Relaxed structures: Ba2GaNbO6

Biaxial strain was applied to Ba2GaNbO6 in the (111) plane. Positive strain is tensile. The atoms and the rest of the lattice relaxed, so that the only stress is the imposed one.

Ba2GaNbO6 (Fm-3m), relaxed in r2SCAN+D3(BJ)-ATM (our DFT code):
{"group": "Fm-3m", "cell": {"a": 8.047}, "sites": [["Ba", "8c", 0.25, 0.25, 0.25], ["Ga", "4a", 0, 0, 0], ["Nb", "4b", 0, 0, 0.5], ["O", "24e", 0, 0, 0.2514]]}

Ba2GaNbO6 (Fm-3m), relaxed in optB88-vdW (CP2K):
{"group": "Fm-3m", "cell": {"a": 8.167}, "sites": [["Ba", "8c", 0.25, 0.25, 0.25], ["Ga", "4a", 0, 0, 0], ["Nb", "4b", 0, 0, 0.5], ["O", "24e", 0, 0, 0.2525]]}

Ba2GaNbO6 (Fm-3m), -3% biaxial strain in the (111) plane, relaxed in r2SCAN (our DFT code):
{"group": "R-3m", "cell": {"a": 5.531, "c": 14.22}, "sites": [["Ba", "6c", 0, 0, 0.2517], ["Ga", "3a", 0, 0, 0], ["Nb", "3b", 0, 0, 0.5], ["O", "18h", 0.0003, 0.5001, 0.7507]]}

Ba2GaNbO6 (Fm-3m), -3% biaxial strain in the (111) plane, relaxed in PBEsol (our DFT code):
{"group": "R-3m", "cell": {"a": 5.505, "c": 14.173}, "sites": [["Ba", "6c", 0, 0, 0.2518], ["Ga", "3a", 0, 0, 0], ["Nb", "3b", 0, 0, 0.5], ["O", "18h", 0.0003, 0.5002, 0.7508]]}

Ba2GaNbO6 (Fm-3m), -3% biaxial strain in the (111) plane, relaxed in r2SCAN+D3(BJ)-ATM (our DFT code):
{"group": "R-3m", "cell": {"a": 5.519, "c": 14.193}, "sites": [["Ba", "6c", 0, 0, 0.2517], ["Ga", "3a", 0, 0, 0], ["Nb", "3b", 0, 0, 0.5], ["O", "18h", 0.0005, 0.5002, 0.7507]]}

Ba2GaNbO6 (Fm-3m), -3% biaxial strain in the (111) plane, relaxed in optB88-vdW (CP2K):
{"group": "R-3m", "cell": {"a": 5.602, "c": 14.39}, "sites": [["Ba", "6c", 0, 0, 0.2514], ["Ga", "3a", 0, 0, 0], ["Nb", "3b", 0, 0, 0.5], ["O", "18h", 0.0005, 0.5002, 0.2489]]}

Ba2GaNbO6 (Fm-3m), -1.5% biaxial strain in the (111) plane, relaxed in r2SCAN (our DFT code):
{"group": "R-3m", "cell": {"a": 5.617, "c": 14.088}, "sites": [["Ba", "6c", 0, 0, 0.2508], ["Ga", "3a", 0, 0, 0], ["Nb", "3b", 0, 0, 0.5], ["O", "18h", 0.0009, 0.5004, 0.2494]]}

Ba2GaNbO6 (Fm-3m), -1.5% biaxial strain in the (111) plane, relaxed in PBEsol (our DFT code):
{"group": "R-3m", "cell": {"a": 5.59, "c": 14.031}, "sites": [["Ba", "6c", 0, 0, 0.2508], ["Ga", "3a", 0, 0, 0], ["Nb", "3b", 0, 0, 0.5], ["O", "18h", 0.0009, 0.5004, 0.2493]]}

Ba2GaNbO6 (Fm-3m), -1.5% biaxial strain in the (111) plane, relaxed in r2SCAN+D3(BJ)-ATM (our DFT code):
{"group": "R-3m", "cell": {"a": 5.605, "c": 14.06}, "sites": [["Ba", "6c", 0, 0, 0.2508], ["Ga", "3a", 0, 0, 0], ["Nb", "3b", 0, 0, 0.5], ["O", "18h", 0.0007, 0.5003, 0.2494]]}

Ba2GaNbO6 (Fm-3m), -1.5% biaxial strain in the (111) plane, relaxed in optB88-vdW (CP2K):
{"group": "R-3m", "cell": {"a": 5.688, "c": 14.262}, "sites": [["Ba", "6c", 0, 0, 0.2507], ["Ga", "3a", 0, 0, 0], ["Nb", "3b", 0, 0, 0.5], ["O", "18h", 0.0019, 0.5009, 0.249]]}

Ba2GaNbO6 (Fm-3m), +1.5% biaxial strain in the (111) plane, relaxed in r2SCAN (our DFT code):
{"group": "R-3m", "cell": {"a": 5.788, "c": 13.857}, "sites": [["Ba", "6c", 0, 0, 0.2493], ["Ga", "3a", 0, 0, 0], ["Nb", "3b", 0, 0, 0.5], ["O", "18h", 0.0035, 0.5017, 0.2495]]}

Ba2GaNbO6 (Fm-3m), +1.5% biaxial strain in the (111) plane, relaxed in PBEsol (our DFT code):
{"group": "R-3m", "cell": {"a": 5.76, "c": 13.782}, "sites": [["Ba", "6c", 0, 0, 0.2493], ["Ga", "3a", 0, 0, 0], ["Nb", "3b", 0, 0, 0.5], ["O", "18h", 0.0035, 0.5018, 0.2496]]}

Ba2GaNbO6 (Fm-3m), +1.5% biaxial strain in the (111) plane, relaxed in r2SCAN+D3(BJ)-ATM (our DFT code):
{"group": "R-3m", "cell": {"a": 5.775, "c": 13.827}, "sites": [["Ba", "6c", 0, 0, 0.2493], ["Ga", "3a", 0, 0, 0], ["Nb", "3b", 0, 0, 0.5], ["O", "18h", 0.0032, 0.5016, 0.2496]]}

Ba2GaNbO6 (Fm-3m), +1.5% biaxial strain in the (111) plane, relaxed in optB88-vdW (CP2K):
{"group": "R-3m", "cell": {"a": 5.861, "c": 14.039}, "sites": [["Ba", "6c", 0, 0, 0.2494], ["Ga", "3a", 0, 0, 0], ["Nb", "3b", 0, 0, 0.5], ["O", "18h", 0.0048, 0.5024, 0.2493]]}

Ba2GaNbO6 (Fm-3m), +3% biaxial strain in the (111) plane, relaxed in r2SCAN (our DFT code):
{"group": "R-3m", "cell": {"a": 5.873, "c": 13.757}, "sites": [["Ba", "6c", 0, 0, 0.2487], ["Ga", "3a", 0, 0, 0], ["Nb", "3b", 0, 0, 0.5], ["O", "18h", 0.0049, 0.5024, 0.2496]]}

Ba2GaNbO6 (Fm-3m), +3% biaxial strain in the (111) plane, relaxed in PBEsol (our DFT code):
{"group": "R-3m", "cell": {"a": 5.845, "c": 13.674}, "sites": [["Ba", "6c", 0, 0, 0.2486], ["Ga", "3a", 0, 0, 0], ["Nb", "3b", 0, 0, 0.5], ["O", "18h", 0.005, 0.5025, 0.2497]]}

Ba2GaNbO6 (Fm-3m), +3% biaxial strain in the (111) plane, relaxed in r2SCAN+D3(BJ)-ATM (our DFT code):
{"group": "R-3m", "cell": {"a": 5.861, "c": 13.725}, "sites": [["Ba", "6c", 0, 0, 0.2487], ["Ga", "3a", 0, 0, 0], ["Nb", "3b", 0, 0, 0.5], ["O", "18h", 0.0046, 0.5023, 0.2497]]}

Ba2GaNbO6 (Fm-3m), +3% biaxial strain in the (111) plane, relaxed in optB88-vdW (CP2K):
{"group": "R-3m", "cell": {"a": 5.948, "c": 13.944}, "sites": [["Ba", "6c", 0, 0, 0.2489], ["Ga", "3a", 0, 0, 0], ["Nb", "3b", 0, 0, 0.5], ["O", "18h", 0.0063, 0.5031, 0.2493]]}

Ba2GaNbO6 (Fm-3m), +3% biaxial strain in the (111) plane, other dimensions held, relaxed in r2SCAN (our DFT code):
{"group": "R-3m", "cell": {"a": 5.873, "c": 13.967}, "sites": [["Ba", "6c", 0, 0, 0.2492], ["Ga", "3a", 0, 0, 0], ["Nb", "3b", 0, 0, 0.5], ["O", "18h", 0.0051, 0.5025, 0.2493]]}

Ba2GaNbO6 (Fm-3m), +3% biaxial strain in the (111) plane, other dimensions held, relaxed in PBEsol (our DFT code):
{"group": "R-3m", "cell": {"a": 5.845, "c": 13.901}, "sites": [["Ba", "6c", 0, 0, 0.2492], ["Ga", "3a", 0, 0, 0], ["Nb", "3b", 0, 0, 0.5], ["O", "18h", 0.0052, 0.5026, 0.2493]]}

Ba2GaNbO6 (Fm-3m), +3% biaxial strain in the (111) plane, other dimensions held, relaxed in r2SCAN+D3(BJ)-ATM (our DFT code):
{"group": "R-3m", "cell": {"a": 5.861, "c": 13.938}, "sites": [["Ba", "6c", 0, 0, 0.2492], ["Ga", "3a", 0, 0, 0], ["Nb", "3b", 0, 0, 0.5], ["O", "18h", 0.0048, 0.5024, 0.2493]]}

Ba2GaNbO6 (Fm-3m), +3% biaxial strain in the (111) plane, other dimensions held, relaxed in optB88-vdW (CP2K):
{"group": "R-3m", "cell": {"a": 5.948, "c": 14.145}, "sites": [["Ba", "6c", 0, 0, 0.2493], ["Ga", "3a", 0, 0, 0], ["Nb", "3b", 0, 0, 0.5], ["O", "18h", 0.0065, 0.5032, 0.249]]}
